Relaxed crystal structures

PbMoO4 (I41/a), relaxed in r2SCAN+rVV10:
{"group": "I4_1/a", "origin": 2, "cell": {"a": 5.432, "c": 11.98}, "sites": [["Pb", "4b", 0, 0.25, 0.625], ["Mo", "4a", 0, 0.25, 0.125], ["O", "16f", 0.1409, 0.0167, 0.207]]}

MgMo6Cl14 (R-3), relaxed in r2SCAN+rVV10:
{"group": "R-3", "cell": {"a": 8.905, "c": 22.478}, "sites": [["Mg", "3b", 0, 0, 0.5], ["Mo", "18f", 0.1385, 0.1869, 0.047], ["Cl", "18f", 0.3421, 0.4351, 0.1077], ["Cl", "18f", 0.9071, 0.2643, 0.0452], ["Cl", "6c", 0, 0, 0.1354]]}

Pb3LaMo4O15N (P1), relaxed in r2SCAN+rVV10:
{"group": "P1", "cell": {"a": 5.43, "b": 5.378, "c": 11.973, "alpha": 89.82, "beta": 90.19, "gamma": 89.64}, "sites": [["La", "1a", 0.5035, 0.7514, 0.1242], ["Pb", "1a", -0.0003, 0.2506, 0.6222], ["Pb", "1a", 0.0032, 0.7567, 0.3662], ["Pb", "1a", 0.503, 0.2496, 0.8761], ["Mo", "1a", 0.0026, 0.2472, 0.1212], ["Mo", "1a", 0.5001, 0.7504, 0.6251], ["Mo", "1a", 0.0023, 0.7483, 0.8818], ["Mo", "1a", 0.4962, 0.2516, 0.3684], ["N", "1a", 0.1447, 0.0201, 0.2034], ["O", "1a", 0.8452, 0.4824, 0.2053], ["O", "1a", 0.2464, 0.4067, 0.0437], ["O", "1a", 0.7618, 0.0873, 0.0415], ["O", "1a", 0.6409, 0.5129, 0.7074], ["O", "1a", 0.36, 0.9874, 0.7069], ["O", "1a", 0.7339, 0.8892, 0.5436], ["O", "1a", 0.2658, 0.6117, 0.5433], ["O", "1a", 0.8638, 0.9791, 0.7973], ["O", "1a", 0.137, 0.5178, 0.797], ["O", "1a", 0.7658, 0.6021, 0.9625], ["O", "1a", 0.2438, 0.8933, 0.9601], ["O", "1a", 0.3639, 0.503, 0.2892], ["O", "1a", 0.6337, 0.0067, 0.2888], ["O", "1a", 0.264, 0.119, 0.4524], ["O", "1a", 0.728, 0.3797, 0.4529]]}

CaHgMo2O8 (I-4), relaxed in r2SCAN+rVV10:
{"group": "I-4", "cell": {"a": 5.212, "c": 11.293}, "sites": [["Ca", "2b", 0, 0, 0.5], ["Hg", "2c", 0, 0.5, 0.25], ["Mo", "2a", 0, 0, 0], ["Mo", "2d", 0, 0.5, 0.75], ["O", "8g", 0.1556, 0.7586, 0.0852], ["O", "8g", 0.8477, 0.7407, 0.6631]]}

NaInMo2O8 (I-4), relaxed in r2SCAN+rVV10:
{"group": "I-4", "cell": {"a": 5.057, "c": 10.998}, "sites": [["Na", "2b", 0, 0, 0.5], ["In", "2c", 0, 0.5, 0.25], ["Mo", "2a", 0, 0, 0], ["Mo", "2d", 0, 0.5, 0.75], ["O", "8g", 0.1566, 0.7542, 0.091], ["O", "8g", 0.8282, 0.7502, 0.6676]]}

SrHgMo2O8 (I-4), relaxed in r2SCAN+rVV10:
{"group": "I-4", "cell": {"a": 5.313, "c": 11.531}, "sites": [["Sr", "2b", 0, 0, 0.5], ["Hg", "2c", 0, 0.5, 0.25], ["Mo", "2a", 0, 0, 0], ["Mo", "2d", 0, 0.5, 0.75], ["O", "8g", 0.142, 0.7606, 0.0858], ["O", "8g", 0.8459, 0.7342, 0.6661]]}

Ca3HgMo4O16 (P-4), relaxed in r2SCAN+rVV10:
{"group": "P-4", "cell": {"a": 5.207, "c": 11.298}, "sites": [["Hg", "1b", 0, 0, 0.5], ["Ca", "1c", 0.5, 0.5, 0], ["Ca", "2g", 0, 0.5, 0.2502], ["Mo", "1a", 0, 0, 0], ["Mo", "1d", 0.5, 0.5, 0.5], ["Mo", "2g", 0, 0.5, 0.7501], ["O", "4h", 0.1528, 0.7573, 0.0854], ["O", "4h", 0.6523, 0.2593, 0.587], ["O", "4h", 0.8447, 0.7422, 0.665], ["O", "4h", 0.2421, 0.653, 0.8356]]}

Sr2CaHgMo4O16 (P-4), relaxed in r2SCAN+rVV10:
{"group": "P-4", "cell": {"a": 5.306, "c": 11.567}, "sites": [["Hg", "1b", 0, 0, 0.5], ["Ca", "1c", 0.5, 0.5, 0], ["Sr", "2g", 0, 0.5, 0.2507], ["Mo", "1a", 0, 0, 0], ["Mo", "1d", 0.5, 0.5, 0.5], ["Mo", "2g", 0, 0.5, 0.7492], ["O", "4h", 0.1531, 0.7625, 0.0821], ["O", "4h", 0.6542, 0.2658, 0.5838], ["O", "4h", 0.8581, 0.7407, 0.664], ["O", "4h", 0.2399, 0.639, 0.8352]]}

Ca2HgCdMo4O16 (P-4), relaxed in r2SCAN+rVV10:
{"group": "P-4", "cell": {"a": 5.19, "c": 11.252}, "sites": [["Hg", "1b", 0, 0, 0.5], ["Cd", "1c", 0.5, 0.5, 0], ["Ca", "2g", 0, 0.5, 0.2488], ["Mo", "1a", 0, 0, 0], ["Mo", "1d", 0.5, 0.5, 0.5], ["Mo", "2g", 0, 0.5, 0.7545], ["O", "4h", 0.1587, 0.7598, 0.086], ["O", "4h", 0.651, 0.2567, 0.5868], ["O", "4h", 0.846, 0.74, 0.6672], ["O", "4h", 0.2452, 0.6563, 0.8389]]}

CaHgMo2O8 (P21/c), relaxed in r2SCAN+rVV10:
{"group": "P2_1/c", "cell": {"a": 11.704, "b": 5.739, "c": 5.124, "beta": 115.26}, "sites": [["Hg", "2a", 0, 0, 0], ["Ca", "2d", 0.5, 0.5, 0], ["Mo", "4e", 0.7404, 0.9453, 0.1899], ["O", "4e", 0.8383, 0.858, -0.0222], ["O", "4e", 0.857, 0.1118, 0.4444], ["O", "4e", 0.6392, 0.8185, 0.3583], ["O", "4e", 0.6287, 0.1494, -0.0314]]}

CaHgMo2O8 (P2/c), relaxed in r2SCAN+rVV10:
{"group": "P2/c", "cell": {"a": 5.215, "b": 11.286, "c": 5.212, "beta": 90.19}, "sites": [["Hg", "2e", 0, 0.6246, 0.25], ["Ca", "2f", 0.5, 0.8747, 0.25], ["Mo", "2e", 0, 0.1255, 0.25], ["Mo", "2f", 0.5, 0.3753, 0.25], ["O", "4g", 0.1543, 0.2102, 0.0069], ["O", "4g", 0.2421, 0.0396, 0.4022], ["O", "4g", 0.3482, 0.2877, 0.4886], ["O", "4g", 0.2597, 0.4619, 0.0934]]}

CaHgMo2O8 (P-1), relaxed in r2SCAN+rVV10:
{"group": "P-1", "cell": {"a": 7.368, "b": 7.367, "c": 6.753, "alpha": 123.25, "beta": 89.81, "gamma": 89.99}, "sites": [["Hg", "2i", 0.6243, 0.2514, 0.25], ["Ca", "2i", 0.125, 0.7489, 0.25], ["Mo", "2i", 0.1242, 0.2477, 0.248], ["Mo", "2i", 0.6252, 0.7511, 0.252], ["O", "2i", 0.0797, 0.1358, 0.4187], ["O", "2i", 0.1667, 0.5317, 0.4184], ["O", "2i", 0.3224, 0.1192, 0.0732], ["O", "2i", 0.9279, 0.2067, 0.075], ["O", "2i", 0.5836, 0.6398, 0.4258], ["O", "2i", 0.6695, 0.0346, 0.4257], ["O", "2i", 0.823, 0.6206, 0.081], ["O", "2i", 0.427, 0.7075, 0.0819]]}
